Relaxed structures: amorphous SiO2/HfO2 with an oxide layer of 50% Ge and 50% Tb

Each slab has the added oxide between SiO2 below and HfO2 above. Learned potentials melted, quenched and relaxed it. DFT then relaxed only its middle, for up to 12 steps.

A slab (Ge4Hf24O110Si24Tb4), relaxed in r2SCAN:
166
Lattice="10.5 0 0 0 10.5 0 0 0 29" pbc="T T F"
O 0.84 8.941 5.137
O 9.098 7.178 5.38
O 3.725 9.862 5.4
O 5.346 7.885 5.456
O 8.989 4.465 5.642
O 6.382 10.398 5.591
O 1.665 0.791 5.704
O 8.192 1.866 5.797
O 4.191 5.452 5.832
Si 2.143 9.735 5.841
O 2.261 3.598 5.868
O 6.791 5.821 5.857
Si 9.937 8.491 5.916
Si 5.168 9.394 6.024
O 8.937 9.77 6.006
Si 8.383 5.905 6.126
Si 7.77 0.373 6.305
Si 5.375 6.476 6.255
Si 1.586 2.216 6.466
Si 9.028 3.075 6.494
O 0.037 2.566 6.672
Si 2.922 4.879 6.66
O 1.899 6.135 6.899
O 2.336 8.826 7.202
O 10.449 7.977 7.371
Si 1.474 7.513 7.679
O 5.347 9.317 7.652
O 8.534 5.994 7.751
O 7.542 0.557 7.9
O 2.355 1.893 7.853
O 5.153 6.781 7.852
O 8.458 3.424 7.991
O 3.437 4.273 8.091
Si 5.214 8.133 8.767
Si 2.932 2.97 8.906
Si 8.52 4.809 8.862
O 1.752 7.668 9.276
O 6.758 8.508 9.253
Si 7.042 10.139 9.263
O 7.183 4.936 9.726
O 4.046 2.228 9.781
O 9.9 4.692 9.75
O 5.678 0.282 10.015
O 1.84 3.489 10
O 4.356 8.184 10.088
O 2.917 10.206 10.14
O 8.311 10.126 10.258
Si 1.863 8.879 10.424
O 0.383 9.608 10.366
Si 4.163 0.715 10.461
Si 0.525 4.164 10.774
O 3.8 5.759 10.869
Si 9.537 9.794 11.223
Si 6.941 4.985 11.332
Ge 4.649 7.102 11.451
O 0.029 2.923 11.677
O 6.326 6.527 11.713
O 5.877 3.903 11.835
O 1.167 5.21 11.773
O 2.059 8.202 11.856
O 3.95 1.258 12.02
Tb 3.788 3.996 11.957
O 9.533 0.61 12.144
O 8.289 5.08 12.181
O 9.439 8.575 12.367
Si 0.037 1.702 12.688
O 4.614 8.082 12.92
O 1.479 0.946 12.954
Tb 1.551 6.607 13.263
Si 3.009 1.369 13.36
O 3.692 5.789 13.65
Tb 7.606 6.399 13.737
O 2.816 2.939 13.755
Si 9.506 8.604 14.041
O 9.88 2.087 14.159
Si 4.351 7.152 14.237
O 10.072 7.067 14.395
O 3.87 0.661 14.52
O 8.022 8.498 14.607
O 10.475 9.733 14.684
O 8.276 4.742 14.972
O 6.277 2.029 15.061
O 5.734 6.965 15.054
O 3.086 7.855 15.075
O 6.043 9.81 15.118
O 1.179 5.082 15.18
Si 5.331 0.69 15.276
Ge 10.452 0.826 15.428
Hf 8.256 2.855 15.586
Hf 2.17 3.469 15.749
O 1.444 1.568 15.822
O 4.117 3.763 16.026
Hf 9.869 5.721 16.104
O 9.074 1.097 16.424
Hf 6.751 8.341 16.356
O 9.784 3.721 16.673
O 8.355 6.992 16.808
Ge 3.094 8.385 16.76
O 4.916 1.062 16.885
Ge 5.274 2.833 16.881
O 4.738 8.878 17.142
O 6.997 3.22 17.184
O 1.941 9.551 17.297
O 0.297 6.244 17.737
O 3.069 6.905 17.749
O 2.016 3.356 17.825
O 6.962 9.882 17.821
O 6.173 6.833 17.877
O 4.974 3.205 18.622
Tb 10.31 3.172 18.749
Hf 5.006 10.216 18.772
O 8.549 4.685 19.069
Hf 7.824 6.643 19.084
O 3.486 1.033 19.224
O 8.594 1.817 19.191
Hf 1.577 6.507 19.171
Hf 4.687 6.906 19.191
Hf 7.068 3.287 19.281
Hf 1.937 10.138 19.287
Hf 3.106 3.269 19.428
O 8.71 8.426 19.373
O 3.612 8.842 19.45
Hf 8.047 10.321 19.402
O 3.43 5.288 19.559
O 0.853 1.328 19.74
O 6.239 1.127 19.76
O 6.165 5.212 19.823
O 0.977 8.374 19.795
O 6.027 8.438 19.843
O 0.883 4.754 19.877
O 2.162 3.167 21.421
O 7.411 3.178 21.412
O 2.164 6.672 21.419
O 7.414 6.664 21.412
O 2.16 10.169 21.42
O 7.408 10.165 21.412
O 4.884 3.171 21.607
O 10.137 3.171 21.607
O 4.887 6.67 21.605
O 10.139 6.672 21.611
O 4.883 10.171 21.608
O 10.134 10.171 21.606
Hf 0.754 1.42 21.902
Hf 6 1.421 21.895
Hf 0.756 4.92 21.903
Hf 6.007 4.92 21.898
Hf 0.755 8.421 21.904
Hf 6.003 8.421 21.894
Hf 3.422 3.168 23.003
Hf 8.669 3.17 22.996
Hf 3.424 6.668 23.001
Hf 8.668 6.668 22.998
Hf 3.418 10.168 23.003
Hf 8.667 10.168 22.995
O 2.127 1.419 23.374
O 4.57 1.42 23.427
O 7.377 1.421 23.36
O 9.817 1.42 23.424
O 2.133 4.922 23.373
O 4.574 4.919 23.425
O 7.38 4.922 23.373
O 9.821 4.918 23.426
O 2.13 8.422 23.376
O 4.573 8.419 23.424
O 7.378 8.417 23.364
O 9.819 8.421 23.428

A slab (Ge4Hf24O110Si24Tb4), relaxed in r2SCAN:
166
Lattice="10.5 0 0 0 10.5 0 0 0 29" pbc="T T F"
O 9.739 0.756 5.088
O 1.187 9.284 5.218
O 9.006 8.667 5.416
O 8.738 3.546 5.515
O 8.251 6.157 5.499
Si 10.173 9.781 5.674
O 3.973 8.956 5.817
O 6.047 0.08 5.933
O 2.245 6.961 5.875
Si 9.345 2.083 5.998
O 5.645 2.652 6.024
O 3.972 4.904 6.024
O 6.487 8.022 6.086
Si 2.411 8.58 6.089
Si 8.047 7.609 6.213
Si 8.325 4.835 6.436
O 3.032 2.526 6.542
Si 5.438 9.182 6.492
Si 6.451 1.424 6.736
O 0.265 2.458 6.664
Si 4.377 3.445 6.656
Si 2.793 5.747 6.803
O 8.058 1.578 6.859
Si 1.647 2.975 7.297
O 1.712 4.614 7.275
O 6.914 4.845 7.283
O 10.213 9.863 7.295
O 9.506 5.06 7.549
O 2.159 9.079 7.625
O 8.411 7.379 7.822
O 3.34 6.514 8.115
O 5.422 9.258 8.135
O 4.755 3.789 8.216
O 0.404 7.352 8.218
Si 0.667 8.96 8.239
O 5.941 1.275 8.269
Si 9.608 6.411 8.447
O 1.731 2.239 8.726
Si 6.05 4.673 8.664
Si 5.697 10.465 9.182
O 5.516 6.02 9.38
O 9.758 2.968 9.569
Si 3.986 6.555 9.595
O 7.215 4.027 9.671
O 0.475 9.475 9.737
O 9.301 5.729 9.88
Si 0.778 2.53 10.049
O 6.96 9.926 10.043
Si 8.785 4.17 10.137
O 4.537 0.504 10.191
O 3.789 8.009 10.308
O 3.262 5.481 10.601
O 1.288 3.845 10.848
O 0.864 1.206 11.021
Si 0.152 10.217 11.129
O 9.109 0.094 11.361
Si 1.936 5.173 11.496
Si 7.553 10.216 11.534
O 8.992 4.004 11.746
O 0.941 6.46 11.669
Ge 4.912 0.748 11.89
Si 4.076 8.174 11.936
O 6.649 0.973 12.088
O 5.245 7.096 12.154
O 0.614 9.157 12.294
O 7.391 8.988 12.534
O 4.409 9.671 12.487
O 4.121 2.008 12.776
O 8.797 6.573 12.831
Si 1.161 7.672 12.796
O 2.781 7.775 12.823
O 6.874 5.049 12.85
Si 8.483 5.003 12.893
O 2.437 4.803 12.992
Tb 4.759 4.668 13.349
Hf 6.942 7.246 13.331
O 0.624 7.223 14.277
O 9.114 4.458 14.352
O 5.311 6.376 14.51
Tb 2.888 1.517 14.562
Tb 1.171 4.706 14.853
O 0.859 2.458 14.962
O 3.467 3.721 15.089
O 6.334 3.68 15.093
O 7.492 7.638 15.265
O 2.443 10.081 15.284
Ge 7.982 3.856 15.641
O 9.896 10.438 15.615
Tb 9.632 8.361 15.735
O 5.393 9.336 15.799
Ge 10.206 1.575 16.041
O 8.589 2.293 16.016
Hf 5.51 7.341 16.183
O 4.552 1.362 16.274
O 3.403 7.426 16.401
Hf 4.853 3.424 16.506
Ge 2.628 8.967 16.553
Si 5.17 10.469 16.894
O 8.179 5.029 16.96
O 0.829 5.207 17.008
O 5.161 5.363 17.044
O 1.101 8.758 17.394
O 0.315 1.941 17.622
O 6.508 0.241 17.771
O 3.877 9.77 17.791
O 6.503 3.19 17.914
O 3.373 3.595 17.922
O 9.252 7.727 17.916
O 6.2 7.379 18.144
Hf 9.66 5.646 18.288
Hf 2.387 5.38 18.453
Hf 6.423 5.204 18.599
Hf 6.914 1.656 19.129
O 3.617 6.73 19.113
O 0.772 6.526 19.253
Hf 0.37 8.454 19.312
O 9.643 4.111 19.525
O 7.997 6.181 19.53
Hf 7.51 8.138 19.504
Hf 0.035 2.293 19.567
Hf 3.928 8.554 19.567
O 8.813 1.394 19.667
Hf 3.489 2.565 19.704
O 5.104 1.44 19.778
O 1.912 1.505 19.823
O 2.119 4.241 20.024
O 5.428 4.426 20.038
O 2.094 9.234 19.998
O 5.759 9.181 20.047
O 9.121 9.248 20.002
O 0.29 2.943 21.673
O 3.815 2.944 21.675
O 7.303 2.941 21.678
O 0.305 8.194 21.671
O 3.825 8.195 21.668
O 7.315 8.192 21.673
O 0.306 0.221 21.864
O 3.811 0.223 21.862
O 7.309 0.223 21.871
O 0.307 5.469 21.871
O 3.813 5.47 21.872
O 7.309 5.472 21.877
Hf 2.059 9.612 22.148
Hf 2.058 4.363 22.155
Hf 5.561 4.357 22.164
Hf 9.055 4.356 22.162
Hf 5.561 9.608 22.152
Hf 9.057 9.607 22.154
Hf 0.302 1.694 23.256
Hf 3.807 1.693 23.257
Hf 7.305 1.694 23.264
Hf 0.311 6.946 23.257
Hf 3.816 6.948 23.256
Hf 7.314 6.948 23.263
O 2.05 2.993 23.623
O 5.555 2.991 23.641
O 9.049 2.991 23.639
O 2.066 8.246 23.62
O 5.566 8.244 23.631
O 9.062 8.243 23.634
O 5.553 0.548 23.679
O 9.058 0.548 23.681
O 2.056 0.553 23.674
O 2.062 5.806 23.68
O 5.56 5.802 23.688
O 9.064 5.801 23.686

A slab (Ge4Hf24O110Si24Tb4), relaxed in r2SCAN:
166
Lattice="10.5 0 0 0 10.5 0 0 0 29" pbc="T T F"
O 8.508 2.124 5.287
O 2.84 7.321 5.337
O 8 7.351 5.298
O 0.157 7.94 5.255
O 0.565 1.267 5.441
O 5.884 2.443 5.527
O 5.411 6.386 5.502
O 2.162 9.77 5.451
O 3.276 1.653 5.658
O 7.429 4.682 5.655
O 9.048 9.944 5.653
Si 1.643 8.293 5.834
Si 9.534 1 5.92
Si 9.2 8.319 5.904
Si 7.337 3.072 5.96
Si 6.974 6.236 5.973
Si 1.981 0.748 6.067
Si 3.934 6.487 6.196
O 3.195 5.057 6.421
Si 4.66 1.943 6.476
O 4.979 0.571 7.292
O 1.437 8.235 7.431
O 9.583 1.3 7.523
O 9.196 7.953 7.507
O 7.467 2.858 7.569
O 4.41 3.12 7.566
O 7.012 6.582 7.575
O 4.149 7.168 7.638
O 1.915 0.639 7.712
Si 3.121 4.091 7.709
O 1.792 3.168 7.841
O 7.395 0.229 8.139
Si 8.22 1.629 8.327
Si 5.835 0.018 8.545
Si 8.152 7.243 8.535
Si 1.863 1.843 8.804
O 5.489 9.014 8.844
Si 4.306 7.937 8.996
Si 1.364 8.437 9.03
O 3.223 4.815 9.183
O 8.247 5.91 9.493
O 2.917 8.577 9.517
O 3.16 1.543 9.707
O 0.371 9.589 9.678
O 8.575 1.953 9.829
O 0.513 7.262 9.848
O 8.446 8.316 9.835
O 5.662 0.966 9.851
O 0.714 1.955 9.915
O 4.946 6.841 9.932
Si 9.959 8.418 10.472
Si 4.467 1.7 10.632
Si 3.395 4.366 10.748
O 4.618 3.294 10.828
O 7.661 3.974 11.146
Si 7.923 5.567 11.059
Si 8.456 2.6 11.29
O 1.977 3.803 11.313
Si 0.963 2.529 11.408
Si 5.036 6.6 11.495
O 6.538 6.14 11.715
O 3.844 5.52 11.802
O 9.983 3.059 11.884
O 9.118 5.998 12.001
O 4.348 1.01 12.085
O 10.041 8.612 12.1
O 7.79 1.618 12.304
O 4.592 7.95 12.259
O 1.536 1.463 12.46
O 1.99 9.01 12.903
Hf 2.845 0.202 13.257
Si 0.604 8.257 13.293
O 0.866 6.689 13.55
Tb 6.334 0.9 13.648
Tb 9.976 4.861 13.575
Ge 4.915 8.249 13.956
O 4.618 9.935 14.116
O 6.409 7.426 14.217
O 1.37 3.976 14.412
O 0.231 8.82 14.869
O 7.772 10.39 14.858
Tb 2.391 5.833 14.963
O 2.03 0.314 15.091
O 5.511 2.131 15.074
O 9.512 3.152 15.212
O 7.129 4.556 15.247
O 3.986 7.377 15.16
O 4.324 4.717 15.251
Hf 5.897 6.075 15.578
Hf 1.022 2.609 15.8
O 9.615 5.699 15.759
Si 0.894 9.971 15.844
Ge 4.526 3.127 16.024
O 10.322 0.705 16.051
O 2.943 2.466 16.139
Ge 8.583 4.287 16.158
Ge 8.538 0.358 16.272
O 7.285 6.924 16.713
O 1.694 6.811 16.8
O 8.052 1.792 17.101
Tb 9.92 7.32 17.189
O 1.225 9.41 17.348
O 8.648 9.435 17.343
O 0.907 3.554 17.506
O 4.827 6.269 17.551
O 5.083 3.458 17.654
O 8.3 4.216 17.904
Hf 3.12 7.423 18.007
O 4.789 8.86 18.047
Hf 6.362 7.421 18.352
O 8.382 7.368 18.919
Hf 8.226 2.242 19.014
O 10.415 5.902 18.956
O 2.937 5.755 19.086
O 6.864 0.659 19.24
Hf 1.287 4.41 19.246
Hf 4.75 4.542 19.235
O 3.137 0.531 19.309
O 9.716 0.741 19.268
Hf 8.492 9.58 19.382
Hf 1.365 10.1 19.392
Hf 5.001 10.311 19.423
Hf 8.512 5.378 19.558
O 6.419 5.848 19.566
O 2.656 8.496 19.69
O 6.706 3.33 19.897
O 3.084 3.431 19.881
O 9.872 3.496 19.888
O 6.528 8.791 19.913
O 10.276 8.77 19.869
O 1.322 4.623 21.498
O 4.819 4.63 21.495
O 8.32 4.624 21.493
O 1.323 9.871 21.497
O 4.82 9.879 21.493
O 8.317 9.874 21.494
O 1.32 2.094 21.689
O 4.819 2.102 21.688
O 8.321 2.097 21.689
O 1.32 7.344 21.691
O 8.32 7.347 21.684
O 4.82 7.352 21.694
Hf 3.069 3.214 21.979
Hf 6.57 3.215 21.976
Hf 10.071 3.211 21.979
Hf 3.068 8.463 21.981
Hf 6.571 8.465 21.977
Hf 10.071 8.46 21.976
Hf 1.319 0.625 23.081
Hf 4.819 0.628 23.078
Hf 8.318 0.626 23.079
Hf 1.319 5.874 23.082
Hf 4.819 5.878 23.082
Hf 8.319 5.877 23.076
O 10.068 9.83 23.448
O 3.069 1.774 23.505
O 6.569 1.776 23.503
O 10.07 1.772 23.508
O 3.071 4.582 23.454
O 6.57 4.583 23.45
O 10.07 4.581 23.45
O 3.067 7.024 23.509
O 6.573 7.025 23.504
O 10.067 7.023 23.505
O 3.071 9.832 23.454
O 6.57 9.833 23.452

A slab (Ge4Hf24O110Si24Tb4), relaxed in r2SCAN:
166
Lattice="10.5 0 0 0 10.5 0 0 0 30" pbc="T T F"
O 2.934 7.616 5.469
O 2.021 5.082 5.623
O 2.283 10.496 5.837
O 10.009 3.853 5.988
O 4.697 5.555 6.027
O 1.854 2.555 6.243
O 7.084 4.106 6.244
Si 3.159 6.142 6.153
Si 1.091 3.98 6.421
Si 2.674 8.983 6.351
O 6.705 0.15 6.602
Si 2.622 1.268 6.821
O 4.266 1.364 6.809
Si 8.585 3.684 6.834
O 9.384 10.019 6.798
Si 6.032 5.204 6.917
O 4.204 9.258 6.928
Si 5.177 0.056 7.208
O 8.49 2.088 7.178
O 6.965 6.523 7.171
O 1.292 8.655 7.183
Si 8.154 0.487 7.329
O 9.471 7.399 7.401
Si 10.236 8.835 7.594
O 2.877 6.383 7.74
O 1.141 4.42 7.987
O 8.774 4.814 8.015
Si 8.352 6.4 8.033
O 2.164 1.002 8.381
O 5.543 4.683 8.391
Si 2.068 5.465 8.804
O 5.476 10.496 8.771
O 8.065 0.122 8.907
O 10.206 9.215 9.174
O 8.007 6.784 9.543
O 3.184 4.605 9.606
Si 4.779 4.782 9.793
O 1.249 6.399 9.838
Si 2.495 0.975 9.983
Si 9.054 10.033 10.019
Si 5.393 0.663 10.22
O 3.992 1.501 10.24
O 6.652 1.619 10.52
O 5.12 6.206 10.485
O 2.479 9.934 10.568
O 5.366 3.747 10.816
O 1.423 1.792 10.909
O 8.211 9.004 10.943
O 9.648 0.63 11.02
Si 8.286 7.412 10.977
O 5.361 9.967 11.294
Si 0.886 6.603 11.42
O 9.737 6.92 11.487
Si 6.488 2.871 11.565
O 7.808 3.668 11.942
Si 0.341 1.156 11.969
Si 5.575 6.428 12.009
O 7.203 6.798 12.04
O 1.685 7.904 12.024
Si 2.202 9.426 12.084
O 0.933 5.297 12.3
O 4.706 7.692 12.438
Si 5.085 9.232 12.677
O 1.094 10.418 12.732
O 5.664 2.205 12.806
Tb 9.337 4.914 12.882
O 10.312 2.171 13.121
O 5.254 5.284 13.104
O 3.506 9.699 13.139
O 6.286 9.28 13.711
O 9.384 9.157 14.155
O 7.846 1.527 14.387
O 8.894 6.42 14.394
Ge 6.207 2.134 14.45
Ge 9.383 2.251 14.669
Si 5.584 5.211 14.706
Hf 7.688 8.175 14.745
O 9.547 3.97 14.907
O 6.332 3.804 14.995
O 6.442 6.561 15.024
O 5.164 1.068 15.276
O 0.879 7 15.259
Ge 10.448 8.486 15.355
Tb 3.415 10.378 15.527
O 4.431 5.408 15.821
O 1.103 9.699 15.96
O 9.886 1.497 16.129
Hf 9.709 5.688 16.193
O 2.225 1.743 16.369
Tb 2.616 6.455 16.398
O 9.188 7.849 16.448
O 6.659 8.876 16.409
O 1.352 4.478 16.505
O 3.617 8.423 16.613
O 8.006 5.297 17.05
Si 2.017 3.19 17.165
Hf 0.634 0.617 17.305
Tb 6.173 6.634 17.314
Ge 5.994 10.02 17.545
O 4.317 0.213 17.625
O 7.044 0.833 17.862
O 3.423 3.469 17.957
O 1.151 2.495 18.418
O 10.165 5.796 18.377
O 1.952 7.205 18.371
O 9.825 0.091 18.74
O 6.116 4.67 18.683
Hf 3.383 8.651 18.742
O 5.542 8.764 18.738
O 1.961 10.266 18.808
O 9.18 3.133 18.938
O 4.459 6.666 18.879
Hf 3.5 1.475 19.141
Hf 8.277 4.992 19.101
Hf 8.359 1.39 19.206
O 7.489 6.846 19.217
Hf 4.304 4.704 19.419
Hf 0.82 6.542 19.919
O 4.687 2.783 20.166
O 4.322 0.131 20.254
Hf 0.49 3.268 20.348
O 2.154 4.799 20.29
O 0.056 8.314 20.292
Hf 6.064 7.456 20.395
Hf 0.479 10.158 20.504
O 2.054 1.665 20.632
O 2.943 8.171 20.675
O 7.189 1.258 20.76
O 9.94 4.994 20.775
O 7.131 9.056 20.807
O 9.889 1.527 20.885
O 7.485 4.227 20.933
O 4.753 5.411 21.404
Hf 5.815 10.367 21.662
Hf 5.882 3.378 21.844
O 7.194 6.712 21.999
O 5.187 8.235 22.22
O 1.66 10.043 22.218
O 1.295 3.399 22.343
O 9.671 10.018 22.342
O 1.514 6.659 22.358
Hf 2.871 1.407 22.48
Hf 8.477 1.264 22.632
O 3.92 3.225 22.633
Hf 8.51 5.087 22.598
O 9.557 6.877 22.596
Hf 2.814 5.02 22.658
Hf 3.102 8.444 22.667
O 9.166 3.183 22.837
O 4.098 10.368 22.905
O 6.472 1.933 22.953
Hf 8.173 8.387 23.003
O 7.17 10.18 23.001
O 6.601 4.6 23.378
Hf 5.728 6.464 23.456
O 3.732 6.61 23.718
Hf 0.478 10.117 23.931
Hf 0.302 3.232 24.038
O 1.69 1.449 24.143
Hf 0.417 6.77 24.057
O 9.686 1.267 24.325
O 1.771 8.495 24.297
O 1.683 4.874 24.366
O 9.707 5.058 24.378
O 7.003 7.59 24.408
O 9.744 8.527 24.482

A slab (Ge4Hf24O110Si24Tb4), relaxed in r2SCAN:
166
Lattice="10.5 0 0 0 10.5 0 0 0 29" pbc="T T F"
O 0.076 7.246 5.075
O 2.615 6.814 5.251
O 7.717 6.801 5.605
O 5.443 2.107 5.742
O 3.907 4.44 5.656
O 1.752 9.341 5.717
O 6.523 4.466 5.793
Si 1.427 7.761 5.827
O 3.986 0.092 5.902
O 5.176 6.732 5.894
Si 9.23 7.217 6.005
Si 3.738 6.014 6.084
O 6.92 10.473 6.088
Si 5.208 3.607 6.219
O 9.103 8.836 6.19
Si 5.449 0.635 6.421
Si 6.545 5.991 6.361
Si 2.524 10.424 6.649
O 1.488 1.186 6.875
Si 8.323 10.082 6.858
O 9.539 5.99 7.049
O 9.348 0.839 7.06
O 10.342 3.313 7.089
O 1.266 7.563 7.444
Si 0.108 1.765 7.569
O 3.376 6.123 7.669
O 5.057 3.62 7.835
Si 10.142 4.735 7.869
O 5.37 0.556 8.041
O 6.45 5.825 8.011
O 2.964 9.984 8.168
O 7.96 9.428 8.285
Si 2.001 6.512 8.44
O 1.083 5.178 8.48
Si 5.653 4.68 8.899
Si 4.172 0.146 9.047
O 9.187 4.439 9.134
O 0.12 1.703 9.169
O 2.334 7.335 9.731
O 6.737 3.882 9.833
O 3.477 1.306 9.912
Si 8.046 9.199 9.914
O 4.632 5.34 9.981
O 4.876 9.715 10.105
Si 8.246 4.05 10.361
O 6.872 8.133 10.419
O 7.762 0.11 10.585
O 9.512 8.675 10.576
Si 10.206 1.854 10.703
O 8.699 2.545 10.933
O 3.316 3.47 11.124
Si 5.54 8.745 11.177
Si 2.681 7.479 11.281
O 10.467 0.426 11.433
Si 3.655 1.912 11.408
O 0.642 2.959 11.423
Si 3.917 4.915 11.394
O 8.35 5.165 11.522
O 4.24 7.841 11.548
O 1.519 8.546 11.75
Si 0.045 9.302 11.696
O 2.71 5.939 11.826
O 5.09 1.704 12.041
Tb 7.045 1.023 12.298
O 2.45 1.394 12.422
O 5.054 4.774 12.565
O 6.062 9.428 12.552
Si 1.371 2.551 12.815
Si 8.53 5.483 13.106
O 10.145 9.181 13.287
O 2.256 3.706 13.514
O 9.754 6.346 13.584
O 7.166 6.296 13.655
O 8.417 3.982 13.798
O 0.122 2.269 13.85
Ge 5.515 5.652 13.964
O 7.829 0.07 14.199
O 4.78 7.215 14.226
Tb 6.693 8.502 14.508
Ge 9.364 9.927 14.671
Ge 9.64 3.338 14.882
Ge 2.06 4.231 15.142
O 2.495 5.89 15.128
O 0.303 4.59 15.366
Tb 0.394 6.952 15.421
O 10.297 0.544 15.588
O 5.304 5.052 15.591
O 9.021 8.545 15.705
Hf 3.985 6.894 16.158
O 2.296 8.032 16.239
O 8.866 2.908 16.334
O 5.533 8.476 16.281
O 2.634 3.216 16.368
O 2.298 0.181 16.643
Si 0.811 0.631 16.812
O 10.455 7.161 17.598
O 0.607 1.957 17.734
Tb 5.7 3.95 17.669
O 3.75 5.265 17.804
O 7.655 4.989 17.943
O 7.435 7.575 17.99
Hf 2.464 9.038 17.981
O 0.329 9.965 17.96
O 7.573 10.105 18.032
O 4.085 7.712 18.054
O 0.463 4.537 18.209
Hf 9.129 8.616 18.216
O 4.161 10.157 18.175
Hf 9.054 3.566 18.284
Hf 5.84 8.906 18.293
Hf 2.306 3.569 18.366
O 7.165 2.476 18.502
O 4.213 2.616 18.586
Hf 0.415 6.187 19.443
O 2.038 7.434 19.395
Hf 0.463 0.9 19.624
Hf 7.63 0.903 19.563
Hf 3.866 0.982 19.617
Hf 7.434 6.234 19.551
Hf 3.932 6.336 19.576
O 9.358 2.122 19.709
O 2.081 2.155 19.817
O 9.241 7.408 19.812
O 5.663 4.974 19.857
O 5.729 7.551 19.852
O 2.214 10.143 19.936
O 2.316 4.926 20.009
O 9.148 4.869 20.023
O 9.276 10.077 20.005
O 5.782 10.489 20.015
O 0.481 0.821 21.691
O 3.972 0.821 21.691
O 7.478 0.817 21.689
O 0.484 6.069 21.672
O 3.967 6.069 21.673
O 7.478 6.063 21.67
O 0.479 3.539 21.884
O 3.979 3.54 21.884
O 7.479 3.534 21.875
O 0.482 8.793 21.874
O 3.978 8.794 21.874
O 7.479 8.789 21.867
Hf 2.229 4.657 22.162
Hf 5.73 4.651 22.158
Hf 9.229 4.65 22.158
Hf 2.229 9.912 22.171
Hf 5.73 9.907 22.166
Hf 9.231 9.906 22.167
Hf 0.479 2.07 23.278
Hf 3.979 2.07 23.277
Hf 7.479 2.067 23.274
Hf 0.481 7.316 23.258
Hf 3.978 7.318 23.259
Hf 7.48 7.315 23.253
O 5.73 0.771 23.644
O 9.229 0.769 23.646
O 2.228 6.024 23.637
O 5.728 6.022 23.624
O 9.231 6.019 23.626
O 2.228 0.774 23.654
O 2.229 3.219 23.697
O 5.732 3.216 23.696
O 9.226 3.215 23.695
O 2.23 8.466 23.69
O 5.731 8.462 23.685
O 9.228 8.46 23.683
